Relaxed crystal structures

Y5SbSe4 (Immm), relaxed in r2SCAN+rVV10:
{"group": "Immm", "cell": {"a": 4.132, "b": 5.846, "c": 20.55}, "sites": [["Y", "2a", 0, 0, 0], ["Y", "4i", 0, 0, 0.1996], ["Y", "4i", 0, 0, 0.394], ["Sb", "2d", 0.5, 0, 0.5], ["Se", "4j", 0.5, 0, 0.1009], ["Se", "4j", 0.5, 0, 0.2969]]}

Y3Ni3Sb4 (I-43d), relaxed in r2SCAN+rVV10:
{"group": "I-43d", "cell": {"a": 9.431}, "sites": [["Y", "12a", 0.375, 0, 0.25], ["Ni", "12b", 0.875, 0, 0.25], ["Sb", "16c", 0.0697, 0.0697, 0.0697]]}

Y3Pd3Sb4 (I-43d), relaxed in r2SCAN+rVV10:
{"group": "I-43d", "cell": {"a": 9.741}, "sites": [["Y", "12a", 0.375, 0, 0.25], ["Pd", "12b", 0.875, 0, 0.25], ["Sb", "16c", 0.0757, 0.0757, 0.0757]]}

Y3Ni3Sb4 (I-43d), relaxed in PBEsol:
{"group": "I-43d", "cell": {"a": 9.358}, "sites": [["Y", "12a", 0.375, 0, 0.25], ["Ni", "12b", 0.875, 0, 0.25], ["Sb", "16c", 0.0722, 0.0722, 0.0722]]}

Y4SbTe3 (Pm-3m), relaxed in r2SCAN+rVV10:
{"group": "Pm-3m", "cell": {"a": 6.146}, "sites": [["Y", "1a", 0, 0, 0], ["Y", "3c", 0, 0.5, 0.5], ["Sb", "1b", 0.5, 0.5, 0.5], ["Te", "3d", 0.5, 0, 0]]}

Y5Ga2Sb2 (Cmce), relaxed in r2SCAN+rVV10:
{"group": "Cmce", "cell": {"a": 15.262, "b": 7.907, "c": 7.912}, "sites": [["Y", "4a", 0, 0, 0], ["Y", "16g", 0.1298, 0.1695, 0.332], ["Ga", "8f", 0, 0.1242, 0.6233], ["Sb", "8d", 0.2054, 0, 0]]}

Y4Cu3Sb8 (I-42m), no spin, relaxed in r2SCAN+rVV10:
{"group": "I-42m", "cell": {"a": 6.091, "c": 19.148}, "sites": [["Y", "8i", 0.2468, 0.2468, 0.1215], ["Cu", "4c", 0, 0.5, 0], ["Cu", "2a", 0, 0, 0], ["Sb", "4d", 0, 0.5, 0.25], ["Sb", "4e", 0, 0, 0.25], ["Sb", "8i", 0.2434, 0.2434, 0.426]]}

Y4Cu3Sb8 (P-4m2), no spin, relaxed in r2SCAN+rVV10:
{"group": "P-4m2", "cell": {"a": 4.288, "c": 19.283}, "sites": [["Cu", "1a", 0, 0, 0], ["Cu", "1b", 0.5, 0.5, 0], ["Cu", "1d", 0, 0, 0.5], ["Sb", "2g", 0, 0.5, 0.0803], ["Y", "2g", 0, 0.5, 0.8719], ["Sb", "2e", 0, 0, 0.256], ["Sb", "2f", 0.5, 0.5, 0.255], ["Y", "2g", 0, 0.5, 0.3837], ["Sb", "2g", 0, 0.5, 0.569]]}
